Relaxed point defects in Cd5TeSe4 (P3m1)

Each is one defect in a periodic cell, named by the atoms that it adds and removes. Nearby atoms may have rearranged, and its site needn't be the most stable one. Unless it was free, the lattice is the bulk crystal's, which may come from another functional.

One interstitial Se atom (Cd40Se33Te8, charge -1, atomic moments summing to 0.7 μB), loosely relaxed in r2SCAN+rVV10:
81
Lattice="8.7477 0 0 4.3739 7.5757 0 0 0 35.7115" pbc="T T T"
Cd 0.032 0.036 0.038
Cd 6.65 3.851 0.17
Se 4.398 2.546 0.886
Se 8.825 2.537 0.93
Se 10.964 6.339 0.919
Se 6.602 6.386 0.921
Cd 4.33 2.492 3.502
Cd 8.725 2.49 3.542
Cd 6.528 6.295 3.534
Cd 10.894 6.282 3.534
Se 6.542 3.773 4.355
Se 10.925 3.775 4.379
Se 8.733 7.569 4.377
Se 13.1 7.557 4.38
Cd 0.049 0.04 7.003
Cd 4.419 0.044 7.001
Cd 2.236 3.826 7.003
Cd 6.605 3.827 6.985
Se 4.405 2.552 7.834
Se 8.776 2.553 7.828
Se 6.592 6.336 7.829
Se 10.963 6.339 7.827
Cd 4.336 2.5 10.471
Cd 8.721 2.5 10.466
Cd 6.528 6.296 10.467
Cd 10.906 6.293 10.459
Se 6.545 3.778 11.259
Se 10.918 3.786 11.286
Se 8.737 7.563 11.285
Se 13.104 7.567 11.29
Cd 0.021 0.029 13.943
Cd 4.433 0.017 13.934
Cd 6.595 3.82 13.9
Cd 10.966 3.855 13.934
Se 4.392 2.546 14.688
Se 8.765 2.555 14.706
Se 6.584 6.328 14.698
Se 10.958 6.338 14.816
Cd 4.333 2.494 17.332
Cd 8.695 2.512 17.359
Cd 6.53 6.266 17.35
Cd 10.891 6.278 17.514
Se 0.015 0.004 18.132
Se 4.31 0.006 18.18
Se 2.164 3.723 18.185
Se 6.517 3.763 18.194
Cd 0.091 0.058 20.805
Cd 4.258 0.088 20.863
Cd 2.199 3.659 20.871
Cd 6.45 3.736 20.862
Se 10.909 6.306 21.093
Se 8.668 2.531 21.677
Se 6.522 6.249 21.688
Se 4.316 2.492 21.897
Cd 11.155 6.477 23.636
Cd 8.595 2.606 24.367
Cd 6.515 6.117 24.375
Cd 3.914 2.226 24.709
Te 10.698 4.216 25.194
Te 13.061 7.561 25.246
Te 8.965 7.104 25.251
Te 6.277 3.606 25.554
Se 2.493 1.393 26.999
Cd 0.188 0.082 28.197
Cd 2.354 3.734 28.296
Cd 4.425 0.188 28.386
Cd 6.697 3.865 28.372
Se 11.013 6.347 28.993
Se 8.79 2.557 29.262
Se 6.626 6.309 29.307
Se 4.604 2.688 29.466
Cd 10.959 6.316 31.604
Cd 8.654 2.494 31.847
Cd 6.484 6.164 31.887
Cd 4.299 2.469 32.016
Te 10.849 3.856 32.936
Te 8.757 7.449 32.928
Te 13.089 7.544 32.975
Te 6.531 3.713 33.136
Cd 4.449 0.04 35.698
Cd 2.246 3.849 35.707

One interstitial Te atom (Cd40Se32Te9, charge -2), relaxed in r2SCAN+rVV10:
81
Lattice="8.7477 0 0 4.3739 7.5757 0 0 0 35.7115" pbc="T T T"
Cd 4.485 0.066 0.001
Cd 2.297 3.842 0.027
Cd 6.659 3.836 0.037
Se 4.458 2.562 0.904
Se 8.836 2.564 0.886
Se 6.653 6.354 0.87
Se 11.024 6.358 0.871
Cd 4.345 2.481 3.527
Cd 8.721 2.479 3.513
Cd 6.539 6.268 3.499
Cd 10.91 6.27 3.501
Se 2.176 3.764 4.345
Se 6.554 3.762 4.346
Se 4.369 7.544 4.336
Se 8.742 7.544 4.343
Cd 0.058 0.041 6.978
Cd 4.431 0.043 6.985
Cd 2.244 3.829 6.989
Cd 6.617 3.829 6.989
Se 8.789 2.549 7.799
Se 4.413 2.551 7.808
Se 6.601 6.343 7.8
Se 10.976 6.343 7.801
Cd 4.313 2.467 10.464
Cd 8.696 2.467 10.452
Cd 6.502 6.276 10.451
Cd 10.875 6.272 10.451
Se 6.523 3.756 11.228
Se 10.892 3.759 11.252
Se 8.707 7.536 11.282
Se 13.079 7.539 11.276
Cd 0.023 0.019 13.944
Cd 6.602 3.846 13.88
Cd 10.954 3.852 13.911
Cd 4.409 0.026 13.953
Se 4.392 2.57 14.656
Se 8.757 2.551 14.698
Se 6.573 6.328 14.745
Se 10.945 6.333 14.78
Cd 4.302 2.511 17.307
Cd 8.659 2.473 17.357
Cd 6.454 6.23 17.427
Cd 10.795 6.244 17.479
Se 4.255 0.023 18.113
Se 13.03 7.538 18.143
Se 6.499 3.718 18.228
Se 10.868 3.707 18.202
Cd 4.283 0.284 20.804
Cd 4.355 7.532 20.824
Cd 2.185 3.73 20.894
Cd 6.614 3.809 20.919
Se 10.755 6.342 21.293
Se 6.605 6.363 21.512
Se 8.746 2.44 21.759
Se 4.384 2.665 21.884
Cd 11.393 6.28 23.827
Cd 5.387 6.056 23.896
Cd 8.907 2.379 24.437
Cd 4.52 2.685 24.668
Te 6.814 4.114 25.344
Te 4.547 0.04 25.533
Te 10.978 4.063 25.458
Te 1.732 0.371 25.816
Te 7.403 0.41 25.977
Cd 6.7 3.814 28.115
Cd 2.284 3.902 28.239
Cd 9.032 7.569 28.333
Cd 0.353 0.047 28.361
Se 4.488 2.569 29.06
Se 8.871 2.604 29.181
Se 6.828 6.246 29.271
Se 11.196 6.336 29.301
Cd 4.414 2.506 31.647
Cd 8.779 2.489 31.759
Cd 6.596 6.21 31.852
Cd 10.913 6.217 31.861
Te 4.398 0.029 32.934
Te 4.41 7.541 32.929
Te 2.257 3.694 32.963
Te 6.594 3.694 32.971
Cd 0.113 0.062 35.701

One interstitial Te atom (Cd40Se32Te9, charge -1, atomic moments summing to 0.5 μB), loosely relaxed in r2SCAN+rVV10:
81
Lattice="8.7477 0 0 4.3739 7.5757 0 0 0 35.7115" pbc="T T T"
Cd 0.093 0.052 0.005
Cd 4.47 0.056 0.014
Cd 2.276 3.831 0.035
Cd 6.645 3.825 0.048
Se 4.441 2.554 0.896
Se 8.822 2.552 0.885
Se 6.636 6.346 0.864
Se 11.009 6.345 0.87
Cd 4.359 2.497 3.523
Cd 8.734 2.496 3.512
Cd 6.55 6.286 3.493
Cd 10.923 6.286 3.498
Se 2.188 3.779 4.34
Se 6.565 3.779 4.34
Se 4.38 7.559 4.333
Se 8.753 7.559 4.337
Cd 0.042 0.028 6.972
Cd 4.415 0.029 6.976
Cd 2.227 3.819 6.98
Cd 6.603 3.82 6.982
Se 4.398 2.54 7.798
Se 8.773 2.538 7.799
Se 6.585 6.332 7.8
Se 10.96 6.331 7.798
Cd 4.332 2.489 10.446
Cd 8.713 2.484 10.447
Cd 6.518 6.287 10.448
Cd 10.896 6.284 10.444
Se 6.538 3.769 11.233
Se 10.911 3.772 11.251
Se 8.724 7.555 11.26
Se 13.095 7.554 11.271
Cd 0.008 0.008 13.93
Cd 4.392 0.011 13.914
Cd 6.57 3.813 13.88
Cd 10.943 3.823 13.902
Se 4.37 2.536 14.682
Se 8.739 2.537 14.686
Se 6.561 6.311 14.717
Se 10.924 6.317 14.752
Cd 4.316 2.48 17.328
Cd 8.676 2.497 17.337
Cd 6.485 6.25 17.378
Cd 10.805 6.262 17.424
Se 13.049 7.552 18.104
Se 4.271 -0.001 18.198
Se 6.508 3.741 18.209
Se 10.888 3.727 18.179
Cd 8.707 0.008 20.749
Cd 2.176 3.71 20.845
Cd 4.207 0.146 20.881
Cd 6.537 3.808 20.878
Se 10.784 6.319 21.33
Se 8.707 2.478 21.727
Se 6.459 6.325 21.663
Se 4.35 2.584 21.848
Cd 11.23 6.188 23.852
Cd 5.37 6.099 24.098
Cd 8.914 2.438 24.37
Cd 4.577 2.645 24.566
Te 11.024 3.989 25.434
Te 6.797 4.098 25.42
Te 4.656 0.03 25.538
Te 1.883 0.442 25.848
Te 7.538 0.396 25.847
Cd 2.28 3.904 28.249
Cd 6.659 3.851 28.202
Cd 0.364 0.072 28.348
Cd 4.633 0.005 28.369
Se 4.464 2.574 29.101
Se 8.85 2.614 29.162
Se 11.204 6.353 29.25
Se 6.819 6.277 29.312
Cd 4.431 2.519 31.709
Cd 8.81 2.508 31.761
Cd 10.961 6.249 31.837
Cd 6.616 6.238 31.902
Te 4.437 0.024 32.945
Te 4.424 7.57 32.94
Te 2.266 3.735 32.963
Te 6.625 3.71 32.98

One interstitial Cd atom (Cd41Se32Te8, charge +2), loosely relaxed in r2SCAN+rVV10:
81
Lattice="8.7477 0 0 4.3739 7.5757 0 0 0 35.7115" pbc="T T T"
Cd 6.484 3.77 0.013
Cd 8.726 7.489 0.425
Cd 10.677 4.047 0.493
Se 4.192 2.567 0.833
Se 8.607 2.524 0.939
Se 6.478 6.246 0.903
Se 11.017 6.522 1.089
Cd 8.54 2.443 3.637
Cd 6.382 6.217 3.609
Cd 4.177 2.47 3.737
Cd 10.851 6.329 3.795
Se 10.746 3.769 4.311
Se 8.583 7.517 4.325
Se 6.386 3.725 4.379
Se 13.057 7.556 4.459
Cd 10.84 3.788 7.036
Cd 8.66 7.566 7.05
Cd 6.464 3.778 7.091
Cd 8.701 0.012 7.153
Se 4.258 2.505 7.787
Se 8.653 2.536 7.827
Se 6.491 6.284 7.837
Se 10.845 6.303 7.779
Cd 4.276 2.48 10.478
Cd 8.666 2.494 10.51
Cd 6.483 6.265 10.519
Cd 10.846 6.272 10.47
Se 13.046 7.546 11.245
Se 6.477 3.748 11.258
Se 10.867 3.767 11.26
Se 8.682 7.549 11.257
Cd 4.384 0.015 13.915
Cd 8.751 0.012 13.905
Cd 6.562 3.796 13.916
Cd 10.945 3.808 13.92
Se 4.364 2.525 14.71
Se 8.742 2.526 14.694
Se 6.553 6.314 14.693
Se 10.928 6.318 14.712
Cd 4.346 2.483 17.345
Cd 8.715 2.488 17.33
Cd 6.528 6.274 17.329
Cd 10.903 6.276 17.348
Se 2.172 3.761 18.159
Se 6.546 3.763 18.163
Se 8.73 7.547 18.169
Se 4.362 7.555 18.157
Cd 0.068 0.029 20.77
Cd 4.436 0.017 20.783
Cd 2.253 3.803 20.771
Cd 6.613 3.803 20.778
Se 4.415 2.524 21.65
Se 8.793 2.538 21.631
Se 6.602 6.314 21.627
Se 10.992 6.316 21.622
Cd 4.351 2.417 24.24
Cd 8.77 2.501 24.216
Cd 6.55 6.228 24.211
Cd 11.019 6.248 24.203
Te 8.794 7.456 25.336
Te 6.562 3.719 25.371
Te 2.221 3.755 25.409
Te 4.427 7.568 25.393
Cd 0.149 0.047 28.135
Cd 6.709 3.814 28.105
Cd 8.826 7.508 28.066
Cd 2.244 3.834 28.157
Se 4.45 2.469 28.912
Se 8.833 2.547 29.114
Se 6.65 6.292 29.092
Se 11.046 6.345 29.061
Cd 4.73 2.034 31.365
Cd 11.444 6.375 31.573
Cd 8.728 2.69 31.688
Cd 6.644 6.214 31.67
Te 0.269 0.179 32.899
Te 6.373 3.7 32.861
Te 8.91 7.284 33.094
Te 10.54 4.291 33.21
Cd 3.373 2.158 33.937
Cd 0.057 0.069 35.707

One interstitial Cd atom (Cd41Se32Te8, charge +1, atomic moments summing to 0.6 μB), relaxed in r2SCAN+rVV10:
81
Lattice="8.7477 0 0 4.3739 7.5757 0 0 0 35.7115" pbc="T T T"
Cd 6.547 3.812 0.035
Cd 8.775 0.053 0.125
Cd 10.918 3.925 0.101
Cd 8.835 7.528 0.13
Se 4.347 2.534 0.847
Se 8.73 2.589 0.887
Se 6.576 6.301 0.892
Se 10.993 6.364 0.984
Cd 4.292 2.503 3.542
Cd 8.666 2.52 3.567
Cd 6.493 6.277 3.574
Cd 10.873 6.296 3.674
Se 4.306 0 4.344
Se 8.712 0.008 4.346
Se 6.485 3.769 4.347
Se 10.877 3.767 4.353
Cd 4.341 0.035 7.021
Cd 8.728 0.039 7.019
Cd 6.528 3.818 7.019
Cd 10.908 3.814 7.031
Se 4.333 2.543 7.813
Se 8.703 2.549 7.81
Se 6.52 6.33 7.808
Se 10.896 6.336 7.793
Cd 4.299 2.499 10.474
Cd 8.671 2.502 10.472
Cd 6.488 6.286 10.47
Cd 10.864 6.29 10.459
Se 6.5 3.776 11.274
Se 10.875 3.779 11.265
Se 8.691 7.56 11.266
Se 13.063 7.564 11.266
Cd 4.377 0.028 13.915
Cd 8.749 0.027 13.915
Cd 6.565 3.815 13.924
Cd 10.938 3.817 13.914
Se 4.36 2.538 14.73
Se 8.739 2.538 14.73
Se 6.549 6.329 14.73
Se 10.923 6.327 14.729
Cd 4.322 2.478 17.368
Cd 8.706 2.477 17.368
Cd 6.514 6.275 17.368
Cd 10.889 6.27 17.366
Se 6.531 3.758 18.177
Se 10.905 3.761 18.201
Se 8.72 7.544 18.201
Se 13.09 7.545 18.205
Cd 0.045 0.011 20.833
Cd 4.43 0.002 20.827
Cd 2.234 3.811 20.826
Cd 6.606 3.796 20.798
Se 4.407 2.522 21.651
Se 8.775 2.529 21.657
Se 6.594 6.301 21.656
Se 10.969 6.311 21.699
Cd 4.385 2.477 24.251
Cd 8.732 2.491 24.26
Cd 6.558 6.238 24.259
Cd 10.927 6.254 24.313
Te 2.206 3.724 25.411
Te 4.4 7.548 25.386
Te 8.74 7.547 25.406
Te 6.565 3.742 25.453
Cd 0.135 0.033 28.15
Cd 4.386 0.052 28.176
Cd 2.276 3.715 28.182
Cd 6.635 3.799 28.229
Se 10.992 6.303 28.831
Se 8.804 2.513 29.12
Se 6.616 6.305 29.137
Se 4.432 2.514 29.157
Cd 11.168 6.453 31.36
Cd 8.74 2.593 31.72
Cd 6.63 6.208 31.741
Cd 4.306 2.454 31.772
Te 0.082 0.024 32.926
Te 6.516 3.723 32.929
Te 10.93 4.041 32.866
Te 8.954 7.409 32.888
Cd 2.395 1.387 34.193

Se in place of one Cd atom (Cd39Se33Te8, charge +2), loosely relaxed in r2SCAN+rVV10:
80
Lattice="8.7477 0 0 4.3739 7.5757 0 0 0 35.7115" pbc="T T T"
Cd 4.435 0.037 0.052
Cd 2.249 3.854 0.09
Cd 6.628 3.856 0.067
Se 4.424 2.554 0.83
Se 8.791 2.566 0.846
Se 6.587 6.371 0.836
Se 11 6.372 0.838
Cd 4.321 2.477 3.504
Cd 8.69 2.48 3.519
Cd 6.496 6.276 3.51
Cd 10.891 6.276 3.512
Se 6.523 3.767 4.309
Se 10.904 3.763 4.299
Se 8.714 7.544 4.297
Se 13.088 7.554 4.331
Cd 0.065 0.057 6.989
Cd 4.442 0.053 6.954
Cd 2.255 3.842 6.958
Cd 6.625 3.844 6.968
Se 4.417 2.557 7.786
Se 8.793 2.57 7.789
Se 10.974 6.347 7.792
Se 6.611 6.352 7.794
Cd 4.3 2.455 10.429
Cd 8.679 2.475 10.434
Cd 6.501 6.26 10.438
Cd 10.854 6.254 10.436
Se 6.506 3.748 11.262
Se 10.891 3.746 11.28
Se 8.702 7.536 11.316
Se 13.071 7.538 11.253
Cd 0.061 0.054 13.884
Cd 2.261 3.836 13.915
Cd 6.602 3.846 13.894
Cd 4.438 0.049 13.965
Se 8.777 2.566 14.735
Se 4.416 2.565 14.804
Se 6.58 6.343 14.77
Se 10.995 6.338 14.778
Cd 8.645 2.479 17.345
Cd 4.295 2.455 17.442
Cd 6.419 6.218 17.398
Cd 10.915 6.212 17.408
Se 8.691 7.469 18.149
Se 8.689 0.006 18.302
Se 6.507 3.733 18.324
Se 10.86 3.715 18.279
Cd 8.807 7.508 20.733
Cd 8.838 0.202 20.923
Cd 2.197 3.79 20.914
Cd 6.695 3.837 20.956
Se 4.426 2.449 21.586
Se 11.027 6.341 21.665
Se 6.572 6.374 21.795
Se 8.796 2.625 21.983
Cd 4.232 1.619 23.98
Cd 11.019 6.14 24.23
Cd 6.347 6.188 24.38
Se 8.683 2.967 25.084
Te 2.735 3.599 25.41
Te 5.929 3.604 25.438
Te 8.634 0.422 25.542
Te 8.77 7.011 25.605
Cd 2.354 3.853 28.201
Cd 6.495 3.881 28.206
Cd 4.485 0.073 28.385
Cd 8.833 0.255 28.432
Se 8.771 2.802 29.062
Se 6.584 6.396 29.068
Se 11.068 6.358 29.082
Se 4.418 2.537 29.233
Cd 8.668 2.643 31.687
Cd 6.469 6.285 31.699
Cd 10.965 6.266 31.706
Cd 4.277 2.407 31.865
Te 8.737 0.116 32.833
Te 6.489 3.814 32.916
Te 10.909 3.8 32.946
Te 8.756 7.444 32.909
Cd 0.062 0.073 35.696

Te in place of one Cd atom (Cd39Se32Te9, charge +2), loosely relaxed in r2SCAN+rVV10:
80
Lattice="8.7477 0 0 4.3739 7.5757 0 0 0 35.7115" pbc="T T T"
Cd 0.036 0.047 0.062
Cd 4.406 0.022 0.104
Cd 2.216 3.826 0.112
Cd 6.6 3.828 0.084
Se 4.398 2.543 0.85
Se 8.764 2.549 0.869
Se 6.568 6.339 0.862
Se 10.968 6.343 0.861
Cd 4.346 2.5 3.521
Cd 8.713 2.499 3.538
Cd 6.523 6.288 3.531
Cd 10.908 6.29 3.531
Se 6.543 3.778 4.324
Se 10.922 3.776 4.314
Se 8.732 7.563 4.311
Se 13.106 7.566 4.331
Cd 0.038 0.032 6.986
Cd 4.414 0.031 6.965
Cd 2.229 3.82 6.971
Cd 6.597 3.819 6.98
Se 4.395 2.538 7.79
Se 8.772 2.546 7.787
Se 6.587 6.332 7.791
Se 10.954 6.33 7.792
Cd 4.336 2.485 10.43
Cd 8.715 2.498 10.427
Cd 6.533 6.283 10.431
Cd 10.892 6.282 10.432
Se 6.538 3.769 11.248
Se 13.102 7.558 11.239
Se 10.919 3.769 11.261
Se 8.729 7.557 11.287
Cd 0.042 0.02 13.852
Cd 4.415 0.024 13.91
Cd 2.234 3.806 13.875
Cd 6.589 3.815 13.861
Se 8.763 2.534 14.705
Se 6.571 6.318 14.733
Se 10.973 6.317 14.735
Se 4.399 2.539 14.759
Cd 8.68 2.478 17.293
Cd 6.469 6.231 17.332
Cd 10.917 6.24 17.334
Cd 4.317 2.452 17.364
Se 8.709 7.485 18.141
Se 10.883 3.73 18.219
Se 13.088 7.57 18.248
Se 6.528 3.732 18.254
Cd 8.773 7.494 20.714
Cd 0.042 0.026 20.84
Cd 2.191 3.791 20.812
Cd 6.622 3.814 20.848
Se 4.386 2.447 21.544
Se 10.963 6.3 21.689
Se 6.568 6.315 21.757
Se 8.754 2.532 21.89
Cd 4.216 1.835 24.004
Cd 6.478 6.238 24.344
Cd 11.059 6.273 24.265
Te 8.694 3.052 24.826
Te 8.769 0.368 25.498
Te 5.873 3.737 25.503
Te 2.79 3.771 25.512
Te 8.798 7.187 25.591
Cd 6.498 3.861 28.334
Cd 4.429 0.049 28.441
Cd 2.304 3.83 28.371
Cd 8.784 0.167 28.476
Se 8.751 2.708 29.082
Se 11.006 6.349 29.134
Se 6.556 6.375 29.117
Se 4.403 2.523 29.266
Cd 8.718 2.583 31.771
Cd 6.507 6.296 31.797
Cd 10.957 6.294 31.809
Cd 4.328 2.449 31.941
Te 8.748 0.068 32.898
Te 6.54 3.798 32.932
Te 10.919 3.801 32.957
Te 8.751 7.488 32.951

Te in place of one Cd atom (Cd39Se32Te9, charge +1, atomic moments summing to 0.6 μB), relaxed in r2SCAN+rVV10:
80
Lattice="8.7477 0 0 4.3739 7.5757 0 0 0 35.7115" pbc="T T T"
Cd 0.036 0.049 0.028
Cd 6.601 3.829 0.042
Cd 4.408 0.026 0.066
Cd 2.217 3.83 0.07
Se 4.397 2.546 0.84
Se 8.765 2.553 0.858
Se 6.569 6.339 0.85
Se 10.969 6.345 0.854
Cd 4.349 2.501 3.506
Cd 8.718 2.503 3.521
Cd 6.528 6.29 3.515
Cd 10.914 6.292 3.518
Se 6.546 3.78 4.324
Se 10.926 3.777 4.317
Se 8.736 7.564 4.314
Se 13.111 7.569 4.331
Cd 0.038 0.031 6.982
Cd 4.413 0.027 6.964
Cd 2.228 3.818 6.969
Cd 6.596 3.818 6.975
Se 4.396 2.537 7.793
Se 8.771 2.546 7.793
Se 6.587 6.33 7.795
Se 10.955 6.328 7.796
Cd 4.337 2.486 10.429
Cd 8.715 2.496 10.43
Cd 6.532 6.283 10.433
Cd 10.896 6.279 10.434
Se 6.539 3.768 11.254
Se 10.919 3.767 11.265
Se 8.731 7.556 11.281
Se 13.103 7.557 11.251
Cd 0.038 0.018 13.874
Cd 4.413 0.019 13.912
Cd 2.232 3.799 13.89
Cd 6.587 3.805 13.877
Se 8.762 2.531 14.716
Se 6.573 6.311 14.735
Se 10.965 6.311 14.739
Se 4.396 2.528 14.767
Cd 8.691 2.478 17.328
Cd 4.321 2.445 17.392
Cd 6.485 6.22 17.351
Cd 10.924 6.232 17.355
Se 10.893 3.728 18.237
Se 8.717 7.478 18.162
Se 13.101 7.555 18.236
Se 6.531 3.726 18.265
Cd 0.051 0.088 20.843
Cd 8.776 7.474 20.759
Cd 6.7 3.75 20.879
Cd 10.876 3.725 20.858
Se 4.392 2.44 21.535
Se 6.555 6.282 21.723
Se 10.989 6.273 21.652
Se 8.768 2.5 21.939
Cd 4.188 1.862 24.004
Cd 11.092 6.3 24.229
Cd 6.497 6.227 24.312
Te 8.642 3.16 25.063
Te 8.796 0.394 25.478
Te 2.764 3.792 25.506
Te 5.823 3.782 25.538
Te 8.815 7.191 25.565
Cd 6.488 3.866 28.348
Cd 4.419 0.036 28.413
Cd 8.775 0.148 28.379
Cd 2.299 3.828 28.352
Se 8.744 2.686 29.08
Se 11 6.348 29.13
Se 6.545 6.383 29.128
Se 4.389 2.505 29.263
Cd 8.715 2.608 31.756
Cd 6.507 6.304 31.802
Cd 10.983 6.323 31.794
Cd 4.302 2.443 31.932
Te 8.754 0.094 32.886
Te 6.514 3.793 32.906
Te 10.907 3.826 32.935
Te 8.755 7.481 32.933

Cd in place of one Se atom (Cd41Se31Te8, charge +2), relaxed in r2SCAN+rVV10:
80
Lattice="8.7477 0 0 4.3739 7.5757 0 0 0 35.7115" pbc="T T T"
Cd 4.446 0.055 0.139
Cd 6.521 3.869 0.322
Cd 4.408 7.525 0.351
Se 8.741 2.534 0.817
Se 4.324 2.554 0.912
Se 10.922 6.261 0.911
Se 6.655 6.377 1.003
Cd 8.719 2.51 3.534
Cd 4.315 2.505 3.605
Cd 10.889 6.269 3.606
Cd 6.556 6.306 3.689
Se 8.716 0 4.314
Se 6.542 3.763 4.32
Se 4.383 0.007 4.388
Se 10.896 3.766 4.362
Cd 0.026 0.042 6.99
Cd 2.211 3.819 7.027
Cd 6.597 3.815 6.994
Cd 4.417 0.042 7.052
Se 8.76 2.543 7.794
Se 4.394 2.56 7.798
Se 6.573 6.333 7.768
Se 10.964 6.332 7.798
Cd 4.34 2.505 10.442
Cd 8.708 2.497 10.439
Cd 6.526 6.288 10.416
Cd 10.906 6.286 10.442
Se 6.543 3.782 11.238
Se 10.912 3.774 11.241
Se 8.729 7.563 11.229
Se 13.108 7.562 11.238
Cd 0.05 0.036 13.858
Cd 4.421 0.035 13.851
Cd 2.236 3.824 13.862
Cd 6.61 3.824 13.858
Se 4.407 2.546 14.692
Se 8.779 2.546 14.695
Se 6.593 6.334 14.69
Se 10.967 6.337 14.691
Cd 4.343 2.495 17.295
Cd 8.714 2.49 17.296
Cd 6.529 6.278 17.29
Cd 10.906 6.279 17.293
Se 8.734 7.557 18.147
Se 6.55 3.772 18.167
Se 10.92 3.77 18.162
Se 4.364 7.558 18.166
Cd 0.078 0.049 20.748
Cd 4.437 0.046 20.728
Cd 2.273 3.85 20.745
Cd 6.631 3.851 20.75
Se 4.431 2.555 21.628
Se 8.805 2.565 21.639
Se 10.986 6.358 21.633
Se 6.613 6.352 21.669
Cd 4.372 2.494 24.187
Cd 8.763 2.539 24.186
Cd 10.9 6.34 24.193
Cd 6.67 6.369 24.235
Te 2.242 3.832 25.441
Te 6.563 3.831 25.448
Te 4.414 7.566 25.45
Te 4.442 0.053 25.474
Cd 8.768 2.531 27.435
Cd 4.411 0.025 28.23
Cd 4.344 7.297 28.249
Cd 2.383 3.9 28.282
Cd 6.327 3.885 28.256
Se 6.607 6.333 29.143
Se 4.365 2.49 29.245
Se 10.899 6.321 29.249
Cd 6.837 6.444 31.756
Cd 4.218 2.622 31.939
Cd 10.961 6.121 31.938
Te 10.568 3.571 32.824
Te 4.555 0.095 32.965
Cd 8.117 2.111 32.993
Te 6.27 4.072 33.118
Te 4.499 7.109 33.144
Cd 2.209 3.808 35.671

Cd in place of one Se atom (Cd41Se31Te8, charge -2), relaxed in r2SCAN+rVV10:
80
Lattice="8.7477 0 0 4.3739 7.5757 0 0 0 35.7115" pbc="T T T"
Se 4.298 2.521 0.774
Se 8.685 2.454 0.803
Se 10.892 6.205 0.785
Se 6.543 6.266 0.796
Cd 4.274 2.442 3.395
Cd 8.66 2.443 3.413
Cd 6.467 6.223 3.409
Cd 10.838 6.211 3.405
Se 6.483 3.714 4.296
Se 10.863 3.712 4.31
Se 8.678 7.509 4.286
Se 13.043 7.502 4.291
Cd 0.011 0.007 6.918
Cd 4.387 0.011 6.913
Cd 2.2 3.797 6.933
Cd 6.57 3.798 6.923
Se 4.369 2.517 7.798
Se 8.74 2.517 7.793
Se 6.556 6.309 7.792
Se 10.927 6.309 7.796
Cd 4.326 2.489 10.438
Cd 8.701 2.49 10.434
Cd 6.514 6.278 10.435
Cd 10.886 6.278 10.436
Se 6.53 3.766 11.284
Se 10.904 3.767 11.29
Se 8.717 7.555 11.291
Se 13.089 7.555 11.282
Cd 4.387 0.031 13.941
Cd 8.749 0.029 13.931
Cd 2.204 3.817 13.939
Cd 6.566 3.808 13.933
Se 4.369 2.538 14.793
Se 8.744 2.54 14.77
Se 6.551 6.325 14.751
Se 10.928 6.326 14.788
Cd 8.705 2.507 17.429
Cd 6.499 6.285 17.403
Cd 4.319 2.497 17.46
Cd 10.879 6.286 17.452
Se 6.532 3.785 18.257
Se 10.898 3.779 18.291
Se 8.692 7.551 18.25
Se 13.092 7.57 18.256
Cd 0.038 0.035 20.924
Cd 6.567 3.865 20.926
Cd 8.689 7.569 20.923
Cd 10.961 3.847 20.976
Se 4.392 2.52 21.671
Se 8.739 2.559 21.734
Se 10.924 6.385 21.69
Se 6.517 6.326 21.878
Cd 4.606 2.538 24.332
Cd 8.775 2.555 24.377
Cd 11.045 6.547 24.357
Cd 6.366 6.24 24.593
Te 2.372 3.917 25.219
Te 4.331 0.004 25.418
Te 8.736 0.155 25.824
Te 6.652 3.75 25.774
Cd 9.114 2.641 27.749
Cd 2.729 4.077 28.07
Cd 4.418 0.043 28.284
Cd 7.015 3.853 29.03
Se 4.567 2.568 29.14
Cd 8.87 0.327 29.247
Se 6.638 6.406 29.234
Se 10.993 6.387 29.156
Cd 8.722 2.552 30.917
Cd 4.324 2.435 31.789
Cd 10.924 6.244 31.816
Cd 6.338 6.178 31.892
Te 10.766 3.641 32.699
Te 6.647 3.577 32.817
Te 8.636 0.191 32.861
Te 8.654 7.459 32.879
Cd 10.844 3.714 35.514
Cd 6.53 3.765 35.582
Cd 4.349 7.495 35.604
Cd 8.763 7.573 35.655
